Relaxed structures from a DFT study of La on Al's site in YAl3N4 (Cm)

They can include metastable forms and reference structures, such as a clean host or a free molecule. Learned potentials proposed many of the starting structures, and made any amorphous part.

A periodic cell (Al26LaN36Y9, charge -2), relaxed in r2SCAN:
72
Lattice="0 -9.8123 0 9.1326 0 5.0285 -8.6343 -4.9061 5.0669" pbc="T T T"
Y 0.103 -0.004 0.059
N 2.34 -9.816 1.31
N 0.012 -8.107 1.325
N 0.011 -1.713 1.325
N 0.148 -4.911 1.371
Al 1.696 -8.159 2.068
Al 1.839 -4.91 2.107
Al 1.695 -1.659 2.067
Al -1.398 -8.158 2.475
Al -1.343 -4.91 2.461
Al -1.398 -1.66 2.476
N -1.231 -9.814 3.427
N 4.752 -4.915 3.382
N -1.234 -6.534 3.454
N -1.235 -3.285 3.451
N 4.765 -7.861 3.644
N 4.76 -1.973 3.655
N -4.709 -13.002 3.866
N 1.233 -8.168 3.935
N -4.711 -6.633 3.861
N 1.228 -1.646 3.931
N -4.597 -9.815 3.997
N 1.285 -4.907 3.976
N 7.22 -0.006 3.983
Al 0.374 -9.813 4.443
Al 6.35 -4.91 4.42
Al -5.511 -11.423 4.46
Al -5.512 -8.207 4.46
Al 6.376 -8.128 4.533
Al 0.369 -6.531 4.515
Al -5.431 -4.907 4.519
Al 0.367 -3.286 4.513
Al 6.374 -1.693 4.537
Y 3.162 -11.447 5.038
Y 3.171 -8.179 5.04
Y -2.793 -6.461 5.004
Y 3.263 -4.9 4.995
Y -2.79 -3.357 5.007
Y -2.671 -9.814 5.082
N 3.372 -6.527 6.335
N -2.043 -4.909 6.255
N 3.373 -3.277 6.343
N -2.566 -11.508 6.384
N 3.366 -9.813 6.407
N -2.566 -8.12 6.386
N -5.84 -11.463 6.531
N 0.086 -9.815 6.478
N -5.839 -8.17 6.532
N 6.027 -8.18 6.528
N 0.259 -6.612 6.541
N 6.029 -4.908 6.477
N 0.257 -3.207 6.541
N 6.027 -1.633 6.532
Al -0.843 -11.486 7.121
Al 5.061 -9.815 7.142
Al -0.842 -8.143 7.122
Al 5.049 -6.567 7.094
Al 5.051 -3.247 7.096
Al -0.563 -4.91 7.185
La -4.031 -4.917 7.428
Al -4.029 -11.4 7.514
Al 1.865 -9.815 7.472
Al -4.03 -8.24 7.515
Al 1.969 -6.563 7.514
Al 1.967 -3.252 7.515
N 1.999 -4.908 8.441
N 2.021 -11.415 8.476
N 2.021 -8.215 8.475
N -1.357 -11.419 8.997
N -1.358 -8.212 8.997
Y 0.534 -11.413 10.069
Y 0.533 -8.22 10.07

A periodic cell (Al26LaN36Y9, charge -2, atomic moments summing to 1.2 μB), relaxed in r2SCAN:
72
Lattice="0 -9.8123 0 9.1326 0 5.0285 -8.6343 -4.9061 5.0669" pbc="T T T"
N 0.017 -8.127 1.317
N 0.017 -1.691 1.321
N 0.155 -4.91 1.382
Al 1.71 -8.182 2.061
Al 1.847 -4.909 2.118
Al 1.71 -1.633 2.063
Al -1.385 -8.166 2.478
Al -1.348 -4.909 2.453
Al -1.386 -1.653 2.48
N -1.239 -9.815 3.442
N -1.23 -6.535 3.439
N 4.765 -4.915 3.381
N -1.232 -3.285 3.44
N 4.777 -7.871 3.651
N 4.773 -1.962 3.663
N -4.709 -13.038 3.897
N 1.194 -8.153 3.918
N -4.708 -6.59 3.897
N 1.192 -1.659 3.919
N -4.595 -9.812 4.015
N 1.297 -4.906 3.986
Al 0.379 -9.813 4.437
Al 6.359 -4.909 4.424
Al -5.51 -11.433 4.477
Al -5.512 -8.195 4.479
Al 0.37 -6.523 4.502
Al -5.52 -4.909 4.465
Al 0.369 -3.291 4.503
Al 6.373 -8.117 4.556
Al 6.372 -1.703 4.56
Y 3.126 -11.412 5.018
Y 3.129 -8.214 5.012
Y -2.764 -6.479 4.991
Y 3.279 -4.906 5.012
Y -2.765 -3.342 4.991
Y -8.594 -11.415 5.055
Y -2.67 -9.814 5.101
Y -8.595 -8.215 5.058
Y -8.563 -4.91 5.096
N -2.039 -4.91 6.192
N 3.377 -6.542 6.346
N -6.275 -4.908 6.297
N 3.375 -3.274 6.348
N -2.551 -11.518 6.384
N 3.363 -9.811 6.439
N -2.554 -8.112 6.389
N -5.835 -11.467 6.538
N 0.095 -9.814 6.489
N -5.834 -8.163 6.539
N 0.245 -6.613 6.534
N 6.029 -4.908 6.474
N 0.244 -3.206 6.535
N 6.035 -8.18 6.551
N 6.034 -1.635 6.553
Al -0.831 -11.482 7.128
Al 5.057 -9.813 7.149
Al -0.832 -8.147 7.129
Al 5.044 -6.565 7.098
Al 5.043 -3.25 7.099
Al -0.572 -4.91 7.166
Al -4.019 -11.407 7.519
Al 1.875 -9.814 7.498
Al -4.02 -8.233 7.524
Al 1.953 -6.571 7.493
La -3.988 -4.918 7.45
Al 1.953 -3.25 7.495
N 1.962 -4.911 8.407
N 2.024 -11.429 8.488
N 2.023 -8.203 8.49
N -1.351 -11.419 9.003
N -1.351 -8.21 9.004
N -1.448 -4.911 9.023

A periodic cell (Al26LaN36Y9, charge -4), relaxed in r2SCAN:
72
Lattice="0 -9.8123 0 9.1326 0 5.0285 -8.6343 -4.9061 5.0669" pbc="T T T"
N 0.008 -8.099 1.347
N 0.022 -1.688 1.342
N 0.155 -4.904 1.4
Al 1.706 -8.166 2.082
Al 1.843 -4.904 2.133
Al 1.714 -1.619 2.095
Al -1.394 -8.151 2.495
Al -1.347 -4.902 2.472
Al -1.387 -1.652 2.491
N -1.225 -9.812 3.442
N 4.781 -4.923 3.386
N -1.232 -6.52 3.462
N -1.24 -3.28 3.459
N 4.79 -7.858 3.641
N 4.788 -1.998 3.674
N -4.707 -12.965 3.863
N 1.202 -8.151 3.945
N -4.713 -6.662 3.857
N -4.585 -9.815 4.013
N 1.295 -4.9 4.007
N 1.195 -1.658 3.952
N 7.242 -0.01 4.004
Al 6.376 -4.911 4.428
Al -5.511 -11.415 4.475
Al 0.381 -9.811 4.456
Al -5.508 -8.221 4.473
Al 6.38 -8.147 4.549
Al 0.365 -6.517 4.538
Al -5.39 -4.901 4.52
Al 0.359 -3.292 4.536
Al 6.38 -1.682 4.563
Y 3.147 -11.397 5.007
Y 3.157 -8.219 4.996
Y -2.806 -6.468 4.997
Y 3.293 -4.896 5.009
Y -2.797 -3.374 5.017
Y -8.591 -11.408 5.05
Y -2.656 -9.802 5.092
Y -8.585 -8.207 5.067
Y -8.478 -4.892 5.113
N -2.004 -4.926 6.244
N -6.306 -14.7 6.333
N 3.39 -6.542 6.323
N 3.385 -3.262 6.338
N -2.552 -11.505 6.38
N -2.552 -8.122 6.408
N -5.838 -11.449 6.548
N 0.083 -9.812 6.497
N 3.345 -9.806 6.456
N -5.831 -8.167 6.545
N 6.037 -8.183 6.546
N 6.036 -4.908 6.478
N 0.277 -6.617 6.56
N 0.267 -3.206 6.559
N 6.039 -1.626 6.553
Al -0.836 -11.495 7.129
Al 5.052 -9.809 7.146
Al -0.833 -8.132 7.143
Al 5.05 -6.577 7.097
Al 5.05 -3.231 7.105
Al -0.547 -4.915 7.205
La -4.016 -4.924 7.444
Al -4.016 -11.405 7.513
Al 1.849 -9.81 7.503
Al -4.016 -8.242 7.53
Al 1.997 -6.573 7.516
Al 1.987 -3.25 7.523
N 2.035 -4.919 8.418
N 2.019 -11.417 8.493
N 2.022 -8.212 8.499
N -1.346 -11.432 9.005
N -1.337 -8.202 9.021

A periodic cell (Al26LaN36Y9, charge -3, atomic moments summing to 0.6 μB), relaxed in r2SCAN:
72
Lattice="0 -9.8123 0 9.1326 0 5.0285 -8.6343 -4.9061 5.0669" pbc="T T T"
N 0.009 -8.114 1.324
N 0.008 -1.702 1.325
N 0.146 -4.91 1.379
Al 1.698 -8.181 2.08
Al 1.834 -4.91 2.121
Al 1.697 -1.636 2.08
Al -1.395 -8.16 2.481
Al -1.359 -4.909 2.455
Al -1.396 -1.657 2.481
N -1.237 -9.816 3.433
N -1.25 -6.528 3.442
N 4.757 -4.917 3.386
N -1.251 -3.29 3.441
N 4.786 -7.868 3.643
N 4.779 -1.971 3.658
N -4.72 -12.977 3.847
N -4.722 -6.656 3.845
N 1.178 -8.141 3.934
N 1.177 -1.671 3.932
N -4.591 -9.813 4.013
N 1.276 -4.906 3.988
Al 0.375 -9.813 4.439
Al 6.352 -4.91 4.424
Al -5.511 -11.416 4.465
Al -5.514 -8.214 4.466
Al 6.382 -8.131 4.545
Al 0.343 -6.517 4.524
Al -5.398 -4.909 4.529
Al 0.344 -3.297 4.523
Al 6.379 -1.691 4.549
Y 3.13 -11.4 4.998
Y 3.135 -8.22 4.991
Y -2.812 -6.458 4.991
Y 3.262 -4.901 5.004
Y -2.808 -3.365 4.994
Y -8.598 -11.415 5.052
Y -2.665 -9.813 5.095
Y -8.601 -8.215 5.055
Y -8.511 -4.909 5.114
N -1.983 -4.911 6.197
N 3.379 -6.545 6.318
N -6.309 -4.91 6.346
N 3.377 -3.263 6.323
N -2.559 -11.516 6.387
N 3.359 -9.808 6.436
N -2.562 -8.114 6.394
N -5.843 -11.463 6.543
N 0.084 -9.815 6.484
N -5.843 -8.168 6.545
N 6.037 -8.187 6.531
N 6.024 -4.907 6.466
N 6.035 -1.626 6.534
N 0.273 -6.619 6.556
N 0.272 -3.2 6.556
Al -0.838 -11.492 7.125
Al 5.055 -9.812 7.145
Al -0.838 -8.137 7.127
Al 5.041 -6.582 7.081
Al 5.042 -3.232 7.084
Al -0.542 -4.911 7.184
La -3.981 -4.921 7.421
Al -4.02 -11.406 7.518
Al 1.861 -9.814 7.487
Al -4.022 -8.238 7.523
Al 1.994 -6.57 7.513
Al 1.991 -3.25 7.515
N 2.013 -4.911 8.426
N 2.018 -11.414 8.488
N 2.016 -8.217 8.489
N -1.352 -11.417 9.002
N -1.353 -8.213 9.003
N -1.412 -4.913 9.037

A periodic cell (Al26LaN36Y9, charge -3, atomic moments summing to 1.7 μB), relaxed in r2SCAN:
72
Lattice="0 -9.8123 0 9.1326 0 5.0285 -8.6343 -4.9061 5.0669" pbc="T T T"
Y 0.013 -6.489 0.027
Y 0.015 -3.326 0.029
N 0.025 -8.14 1.31
N 0.025 -1.674 1.313
N 0.103 -4.908 1.449
Al 1.719 -8.181 2.053
Al 1.818 -4.908 2.143
Al 1.718 -1.629 2.057
Al -1.372 -8.183 2.478
Al -1.372 -1.634 2.481
Al -1.445 -4.908 2.552
N 4.759 -4.915 3.319
N -1.22 -9.814 3.442
N -1.159 -6.604 3.451
N -1.16 -3.215 3.452
N 4.781 -7.847 3.637
N 4.777 -1.993 3.655
N -4.755 -13.011 3.902
N 1.248 -8.176 3.918
N -4.753 -6.619 3.901
N 1.245 -1.632 3.919
N -4.601 -9.814 4.031
N 1.331 -4.904 4.018
N 7.186 -0.006 3.96
Al 0.394 -9.811 4.441
Al 6.346 -4.912 4.375
Al -5.537 -11.421 4.488
Al -5.537 -8.208 4.489
Al 6.37 -8.114 4.55
Al 0.408 -6.541 4.511
Al -5.504 -4.909 4.474
Al 0.407 -3.272 4.512
Al 6.369 -1.71 4.557
Y -2.764 -6.438 4.916
Y -2.767 -3.375 4.92
Y 3.163 -11.407 5.036
Y 3.167 -8.224 5.024
Y 3.336 -4.909 5.015
Y -2.656 -9.809 5.097
Y -8.558 -4.908 5.078
N -2.051 -4.906 6.206
N -6.263 -4.906 6.31
N -2.55 -11.53 6.355
N -2.557 -8.09 6.361
N 3.372 -6.549 6.353
N 5.985 -4.91 6.37
N 3.371 -3.273 6.357
N -5.861 -11.459 6.535
N 0.081 -9.813 6.477
N 3.343 -9.812 6.48
N -5.86 -8.169 6.535
N 0.255 -6.613 6.535
N 0.256 -3.204 6.537
N 6.033 -8.179 6.556
N 6.032 -1.639 6.56
Al -0.843 -11.495 7.114
Al -0.845 -8.133 7.116
Al 5.042 -6.543 7.11
Al 5.042 -3.277 7.112
Al 5.048 -9.813 7.164
Al -0.57 -4.909 7.151
Al -4.021 -11.409 7.479
Al 1.838 -9.815 7.509
Al -4.025 -8.231 7.484
Al 1.957 -6.579 7.508
La -3.957 -4.924 7.466
Al 1.957 -3.245 7.511
N 1.971 -4.913 8.405
N 1.986 -11.42 8.509
N 1.987 -8.214 8.51
N -1.347 -11.427 8.985
N -1.347 -8.208 8.987

A periodic cell (Al26LaN36Y9, charge -1, atomic moments summing to 0.6 μB), relaxed in r2SCAN:
72
Lattice="0 -9.8123 0 9.1326 0 5.0285 -8.6343 -4.9061 5.0669" pbc="T T T"
Y 0.056 -9.816 0.045
N 0.019 -8.118 1.318
N 0.019 -1.702 1.319
N 0.158 -4.911 1.368
Al 1.709 -1.654 2.05
Al 1.71 -8.162 2.05
Al 1.851 -4.909 2.103
Al -1.388 -8.165 2.47
Al -1.332 -4.91 2.453
Al -1.388 -1.653 2.472
N -1.234 -9.815 3.437
N -1.213 -6.54 3.442
N 4.758 -4.913 3.384
N -1.214 -3.28 3.441
N 4.748 -7.883 3.661
N 4.746 -1.944 3.67
N -4.699 -13.053 3.911
N 1.247 -8.178 3.919
N -4.699 -6.578 3.909
N 1.246 -1.635 3.918
N -4.6 -9.814 3.996
N 1.302 -4.907 3.972
N 7.187 -0.004 3.959
Al 0.378 -9.813 4.442
Al 6.355 -4.909 4.425
Al -5.51 -11.436 4.472
Al -5.51 -8.193 4.472
Al 6.37 -8.118 4.547
Al 0.388 -6.535 4.491
Al -5.533 -4.908 4.474
Al 0.387 -3.281 4.49
Al 6.369 -1.702 4.55
Y -2.746 -6.492 4.986
Y 3.273 -4.907 5.003
Y -2.746 -3.323 4.988
Y 3.15 -11.472 5.072
Y -2.676 -9.813 5.092
Y 3.155 -8.16 5.07
N -2.09 -4.908 6.225
N -6.257 -4.909 6.338
N -2.563 -11.513 6.389
N 3.376 -9.815 6.393
N -2.564 -8.113 6.392
N 3.37 -6.52 6.369
N 3.369 -3.297 6.372
N -5.831 -11.466 6.528
N 0.094 -9.814 6.482
N -5.831 -8.164 6.529
N 6.024 -8.175 6.544
N 0.234 -6.605 6.521
N 6.033 -4.909 6.484
N 0.233 -3.213 6.521
N 6.024 -1.641 6.547
Al -0.84 -11.478 7.125
Al 5.066 -9.815 7.146
Al -0.839 -8.15 7.126
Al 5.053 -6.551 7.112
Al 5.053 -3.266 7.112
Al -0.594 -4.91 7.162
La -4.002 -4.914 7.45
Al -4.031 -11.406 7.522
Al 1.878 -9.815 7.477
Al -4.032 -8.229 7.524
Al 1.931 -6.562 7.503
Al 1.931 -3.256 7.504
N 1.953 -4.91 8.43
N 2.029 -11.426 8.47
N 2.029 -8.205 8.47
N -1.361 -11.423 9
N -1.36 -8.207 9.001
Y 0.538 -11.415 10.069
Y 0.537 -8.218 10.07

A periodic cell (Al26LaN36Y9), relaxed in r2SCAN:
72
Lattice="0 -9.8123 0 9.1326 0 5.0285 -8.6343 -4.9061 5.0669" pbc="T T T"
Y 0.044 -9.82 0.103
N 0.166 -4.907 1.338
N 0.13 -8.128 1.356
N 0.129 -1.689 1.358
Al 1.846 -8.163 2.061
Al 1.87 -4.907 2.079
Al 1.846 -1.65 2.061
Al -1.344 -8.164 2.466
Al -1.292 -4.907 2.476
Al -1.346 -1.649 2.466
N -1.219 -9.813 3.435
N 4.738 -4.907 3.412
N 4.704 -8.192 3.457
N -1.194 -6.538 3.465
N -1.194 -3.275 3.463
N 4.7 -1.622 3.456
N 1.315 -8.216 3.883
N -4.728 -6.538 3.934
N 1.283 -4.905 3.947
N -4.726 -3.275 3.934
N 1.316 -1.596 3.882
N -4.593 -9.81 4.012
N 7.11 -9.813 4.341
Al 0.415 -9.813 4.421
Al 0.447 -6.609 4.426
Al 0.446 -3.203 4.425
Al -5.522 -11.423 4.502
Al -5.525 -8.2 4.504
Al -5.575 -4.907 4.461
Al 6.333 -4.907 4.454
Al 6.275 -8.161 4.588
Al 6.274 -1.653 4.587
Y -2.802 -13.038 4.963
Y 3.178 -8.183 5.049
Y -2.802 -6.586 4.964
Y 3.217 -4.91 5.008
Y 3.176 -11.442 5.052
Y -2.664 -9.813 5.099
N -2.875 -4.907 6.229
N 3.415 -6.531 6.345
N 3.415 -3.285 6.346
N 0.358 -12.775 6.379
N -2.526 -11.493 6.405
N 3.375 -9.812 6.403
N -2.525 -8.132 6.405
N 0.358 -6.852 6.378
N -5.791 -11.452 6.527
N 0.121 -9.812 6.491
N -5.791 -8.174 6.528
N -5.921 -4.906 6.477
N 6.065 -4.907 6.52
N 6.011 -8.142 6.59
N 6.008 -1.669 6.588
Al -0.801 -11.399 7.103
Al -0.801 -8.225 7.103
Al 5.069 -6.524 7.122
Al 5.069 -3.289 7.122
Al 5.068 -9.811 7.17
La -0.751 -4.908 7.173
Al -4.01 -11.468 7.524
Al 1.883 -9.813 7.493
Al -4.009 -8.158 7.524
Al 1.977 -6.618 7.48
Al -4.173 -4.907 7.5
Al 1.978 -3.195 7.481
N 1.907 -4.907 8.409
N 2.026 -11.414 8.507
N 2.025 -8.212 8.505
N -1.432 -11.467 9.003
N -1.434 -8.157 9.003
Y 0.495 -11.438 10.077
Y 0.494 -8.186 10.076

A periodic cell (Al26LaN36Y9, charge +2), relaxed in r2SCAN:
72
Lattice="0 -9.8123 0 9.1326 0 5.0285 -8.6343 -4.9061 5.0669" pbc="T T T"
Y -0.016 -3.338 0.034
Y 0.075 -9.845 0.113
N 0.154 -5.028 1.314
N 0.204 -1.677 1.349
N 0.118 -8.167 1.357
N 2.766 -6.551 1.539
Al 1.808 -8.162 2.109
Al 1.81 -4.943 2.12
Al 1.874 -1.713 2.121
Al -1.367 -1.643 2.31
Al -1.344 -5.04 2.399
Al -1.367 -8.255 2.453
Al 4.382 -9.689 2.587
N -1.362 -3.321 3.122
N -1.254 -9.937 3.437
N 4.666 -8.094 3.437
N 4.693 -1.499 3.411
N -1.292 -6.66 3.516
N 4.627 -4.792 3.514
N 1.275 -8.292 3.921
N -4.621 -9.893 3.995
N 1.145 -4.947 3.99
N -4.768 -3.374 4.001
N 7.192 -3.282 3.969
N 1.26 -1.731 3.953
N -4.524 -6.662 4.08
N 7.153 -9.806 4.216
Al 0.188 -3.29 4.202
Al 0.371 -9.919 4.465
Al 6.257 -8.188 4.533
Al 0.387 -6.693 4.459
Al 6.273 -4.924 4.457
Al 6.301 -1.625 4.492
Al -5.51 -8.262 4.56
Al -5.456 -5.106 4.626
Y -2.791 -12.446 4.697
Al -5.567 -11.365 4.673
Y -2.724 -9.345 4.983
Y 3.158 -8.268 5.091
Y 3.111 -5.03 5.087
Y 3.187 -1.785 5.059
Y -2.62 -6.095 5.181
N -0.798 -12.838 5.891
N -1.854 -4.152 5.917
N -2.832 -10.998 6.319
N 3.313 -9.949 6.386
N 0.423 -6.871 6.441
N 3.48 -6.657 6.43
N 3.517 -3.415 6.381
N 0.068 -9.885 6.526
N -2.495 -7.812 6.473
N 6.087 -5.064 6.458
N 5.993 -1.691 6.486
N 6.011 -8.26 6.56
N -5.803 -8.223 6.562
N -5.822 -4.936 6.552
Al -1.176 -11.275 7.039
Al 5.268 -3.415 6.999
Al 5.021 -9.899 7.135
Al -0.803 -8.192 7.159
Al 5.145 -6.644 7.188
La -0.148 -4.732 7.304
Al -4.131 -11.321 7.534
Al 1.848 -9.945 7.512
Al -4.018 -8.099 7.534
Al 2.066 -6.787 7.553
Al 2.773 -3.367 7.999
N 2.118 -5.078 8.546
N 2.051 -11.564 8.55
N 2.039 -8.348 8.565
N -1.535 -11.48 8.921
Y 0.4 -11.508 10.011

A periodic cell (Al26LaN36Y9, charge +4, atomic moments summing to 1.4 μB), relaxed in r2SCAN:
72
Lattice="0 -9.8123 0 9.1326 0 5.0285 -8.6343 -4.9061 5.0669" pbc="T T T"
N 0.133 -8.231 1.212
N 0.131 -1.58 1.21
N 0.127 -4.906 1.336
N 2.751 -6.514 1.516
N 2.75 -3.297 1.514
Al 1.81 -8.174 2.04
Al 1.809 -1.636 2.037
Al 1.783 -4.905 2.125
Al -1.367 -8.211 2.348
Al -1.411 -4.907 2.333
Al -1.368 -1.604 2.345
Al 4.455 -6.516 2.458
Al 4.455 -3.301 2.455
Al 4.341 -9.814 2.774
N -1.237 -9.814 3.316
N -1.478 -6.562 3.277
N -1.478 -3.252 3.276
N 4.698 -4.906 3.421
N 4.531 -8.119 3.538
N 4.531 -1.698 3.535
N 1.204 -8.189 3.815
N 1.203 -1.616 3.812
N -4.54 -9.814 3.966
N 1.169 -4.903 4.034
N -4.639 -13.087 4.075
N -4.636 -6.541 4.074
Al 0.214 -6.638 4.186
Al 0.215 -3.169 4.183
Al 0.354 -9.809 4.34
Al 6.333 -4.904 4.374
Al 6.138 -7.968 4.472
Al 6.138 -1.843 4.47
Al -5.403 -11.325 4.688
Al -5.401 -8.302 4.688
Al -5.415 -4.909 4.809
Y 8.873 -9.812 4.929
Y -2.632 -9.815 4.986
Y 3.277 -4.911 5.043
Y 2.974 -11.531 5.168
Y 2.973 -8.1 5.17
Y -2.568 -6.438 5.28
Y -2.569 -3.375 5.274
N -0.345 -12.803 5.967
N -0.346 -6.814 5.97
N -2.752 -11.446 6.37
N 3.35 -9.817 6.356
N -2.751 -8.184 6.368
N 6.064 -8.221 6.383
N 6.086 -4.906 6.354
N 6.062 -1.593 6.383
N 0.086 -9.81 6.49
N 3.545 -6.479 6.457
N 3.54 -3.341 6.456
N -5.748 -4.906 6.654
La 0.486 -4.904 6.76
Al -0.961 -11.374 7.028
Al -0.96 -8.248 7.028
Al 5.064 -9.813 7.069
Al 5.324 -6.531 7.109
Al 5.319 -3.284 7.105
N -2.252 -4.908 7.318
Al 1.949 -9.816 7.562
Al 2.835 -13.057 8.091
Al 2.837 -6.575 8.09
N -1.725 -4.908 8.516
N 2.171 -11.414 8.582
N 2.174 -8.218 8.581
N 2.14 -4.911 8.747
N -1.432 -11.46 8.914
N -1.429 -8.161 8.913
Y 0.521 -11.43 10.028
Y 0.524 -8.195 10.026

A periodic cell (Al26LaN36Y9, charge -2, atomic moments summing to 1.1 μB), relaxed in r2SCAN:
72
Lattice="0 -9.8123 0 9.1326 0 5.0285 -8.6343 -4.9061 5.0669" pbc="T T T"
N 0.123 -8.157 1.298
N 0.172 -4.905 1.284
N 0.12 -1.656 1.302
Al 1.825 -8.184 2.025
Al 1.866 -4.905 2.046
Al 1.825 -1.631 2.027
Al -1.342 -8.169 2.423
Al -1.294 -4.906 2.411
Al -1.346 -1.641 2.422
Al 4.435 -9.813 2.511
N -1.234 -9.812 3.42
N -1.197 -6.541 3.38
N 4.698 -4.91 3.416
N -1.196 -3.269 3.382
N 4.609 -8.151 3.51
N 4.612 -1.664 3.504
N 1.271 -8.213 3.836
N 1.273 -1.602 3.841
N 7.156 -6.549 3.941
N 1.318 -4.906 3.907
N 7.148 -3.268 3.941
N -4.567 -9.813 4.005
N -4.621 -6.545 3.995
N -4.616 -3.269 3.99
N 6.949 -9.813 4.342
Al 0.398 -9.813 4.381
Al 0.418 -6.575 4.385
Al 0.418 -3.239 4.39
Al -5.468 -11.437 4.521
Al -5.472 -8.191 4.522
Al -5.499 -4.906 4.506
Al 6.304 -4.909 4.453
Al 6.217 -8.159 4.591
Al 6.219 -1.656 4.588
Y -2.681 -6.519 5.031
Y -2.677 -3.292 5.032
Y 3.09 -11.466 5.086
Y -2.657 -9.813 5.093
Y 3.08 -8.155 5.093
Y 3.22 -4.909 5.059
N 0.392 -12.745 6.332
N 0.399 -6.885 6.319
N -2.536 -11.487 6.419
N 3.386 -9.813 6.39
N -2.533 -8.137 6.418
N 3.423 -6.53 6.406
N -2.903 -4.906 6.359
N 3.428 -3.281 6.397
N -5.793 -11.456 6.512
N 0.13 -9.814 6.518
N -5.792 -8.173 6.514
N -5.907 -4.907 6.502
N 6.048 -4.908 6.508
N 6.003 -8.137 6.598
N 6.003 -1.674 6.594
Al -0.797 -11.413 7.109
Al -0.792 -8.209 7.106
Al 5.083 -9.811 7.151
Al 5.087 -6.53 7.164
La -0.666 -4.906 7.21
Al 5.09 -3.284 7.161
Al 1.958 -13.016 7.529
Al -4.041 -11.472 7.532
Al 1.924 -9.816 7.518
Al -4.037 -8.158 7.533
Al 1.943 -6.609 7.537
N 2.075 -4.9 8.427
N 2.093 -11.403 8.517
N 2.092 -8.232 8.516
Y 0.491 -11.462 10.018
Y 0.484 -8.156 10.011
Y 0.477 -4.908 10.049

A periodic cell (Al26LaN36Y9, charge -4), relaxed in r2SCAN:
72
Lattice="0 -9.8123 0 9.1326 0 5.0285 -8.6343 -4.9061 5.0669" pbc="T T T"
N 0.103 -8.184 1.22
N 0.185 -4.888 1.256
N 0.106 -1.647 1.261
Al 1.796 -8.204 1.979
Al 1.883 -4.893 2.01
Al 1.798 -1.642 2.008
Al -1.357 -8.182 2.367
Al -1.309 -4.904 2.367
Al -1.366 -1.634 2.378
Al 4.373 -9.809 2.575
N -1.213 -6.559 3.273
N -1.234 -3.252 3.289
N -1.263 -9.812 3.392
N 4.672 -4.929 3.406
N 4.545 -1.682 3.543
N 4.517 -8.123 3.569
N 1.225 -8.223 3.761
N 1.361 -4.895 3.847
N 1.211 -1.632 3.815
N -4.535 -9.821 4.013
N 7.139 -6.573 3.957
N -4.557 -6.546 4.035
N -4.55 -3.278 4.003
N 7.064 -3.301 3.995
Al 0.379 -9.815 4.307
N 6.863 -9.808 4.316
Al 0.382 -6.517 4.31
Al 0.349 -3.319 4.371
Al -5.417 -11.457 4.528
Al -5.434 -8.182 4.535
Al -5.45 -4.907 4.539
Al 6.266 -4.936 4.468
Al 6.151 -8.165 4.6
Al 6.173 -1.659 4.59
Y 3.006 -11.484 5.102
Y -2.633 -9.79 5.12
Y -2.571 -6.454 5.063
Y 3.221 -4.927 5.082
Y -2.584 -3.346 5.07
Y 2.943 -8.117 5.152
N 0.47 -6.899 6.183
N 0.437 -12.715 6.363
N -2.528 -11.482 6.435
N 3.375 -9.815 6.377
N -2.99 -4.903 6.433
N 3.447 -3.283 6.402
N -5.792 -11.469 6.488
N -5.768 -8.17 6.507
N -2.497 -8.102 6.451
N 3.396 -6.519 6.475
N -5.93 -4.92 6.517
N 6.023 -4.929 6.499
N 0.137 -9.796 6.566
N 5.976 -8.149 6.597
N 5.983 -1.662 6.59
Al -0.79 -11.401 7.13
Al 5.071 -9.815 7.143
Al -0.736 -8.135 7.137
Al 5.075 -6.541 7.198
La -0.637 -4.897 7.168
Al 5.112 -3.288 7.172
Al -4.063 -11.49 7.531
Al 1.949 -9.826 7.549
Al -4.024 -8.151 7.549
Al 1.992 -13.02 7.556
Al 1.845 -6.598 7.601
N 2.139 -11.413 8.537
N 2.142 -8.261 8.537
N 2.137 -4.857 8.464
Y 0.444 -8.123 9.939
Y 0.417 -4.943 9.949
Y 0.5 -11.449 10.002

A periodic cell (Al26LaN36Y9, charge -3, atomic moments summing to 0.5 μB), relaxed in r2SCAN:
72
Lattice="0 -9.8123 0 9.1326 0 5.0285 -8.6343 -4.9061 5.0669" pbc="T T T"
N 0.12 -8.178 1.283
N 0.179 -4.905 1.256
N 0.115 -1.634 1.285
Al 1.812 -8.188 2.018
Al 1.873 -4.907 2.024
Al 1.811 -1.625 2.02
Al -1.347 -8.183 2.4
Al -1.293 -4.908 2.39
Al -1.351 -1.632 2.399
Al 4.401 -9.815 2.549
N -1.202 -6.559 3.325
N -1.203 -3.257 3.327
N -1.245 -9.814 3.418
N 4.687 -4.909 3.408
N 4.582 -8.141 3.536
N 4.578 -1.675 3.535
N 1.253 -8.207 3.824
N 1.252 -1.605 3.826
N 1.342 -4.906 3.876
N -4.547 -9.813 4.011
N -4.581 -6.543 4.007
N 7.133 -6.537 3.958
N -4.582 -3.273 4.005
N 7.131 -3.273 3.959
N 6.926 -9.814 4.328
Al 0.394 -9.812 4.356
Al 0.395 -6.543 4.365
Al 0.394 -3.271 4.366
Al -5.443 -11.443 4.528
Al -5.445 -8.183 4.528
Al -5.468 -4.908 4.526
Al 6.288 -4.906 4.461
Al 6.203 -8.158 4.593
Al 6.2 -1.655 4.593
Y -2.622 -6.482 5.045
Y -2.621 -3.331 5.044
Y 3.045 -11.481 5.11
Y -2.646 -9.812 5.112
Y 3.045 -8.144 5.108
Y 3.222 -4.907 5.068
N 0.411 -12.741 6.299
N 0.413 -6.884 6.297
N -2.52 -11.501 6.428
N 3.387 -9.812 6.385
N -2.521 -8.124 6.429
N 3.422 -6.526 6.422
N -2.94 -4.907 6.415
N 3.422 -3.288 6.423
N -5.784 -11.461 6.508
N 0.134 -9.812 6.543
N -5.786 -8.166 6.507
N -5.915 -4.907 6.515
N 6.04 -4.907 6.505
N 5.994 -8.146 6.594
N 5.993 -1.667 6.593
Al -0.779 -11.428 7.124
Al -0.779 -8.194 7.123
Al 5.081 -9.812 7.151
Al 5.093 -6.531 7.173
La -0.667 -4.902 7.193
Al 5.092 -3.283 7.172
Al -4.037 -11.48 7.536
Al 1.943 -9.814 7.535
Al -4.038 -8.149 7.536
Al 1.935 -13.018 7.56
Al 1.933 -6.61 7.558
N 2.108 -4.91 8.447
N 2.124 -11.391 8.526
N 2.121 -8.238 8.524
Y 0.488 -11.491 9.997
Y 0.485 -8.13 9.996
Y 0.468 -4.906 9.985
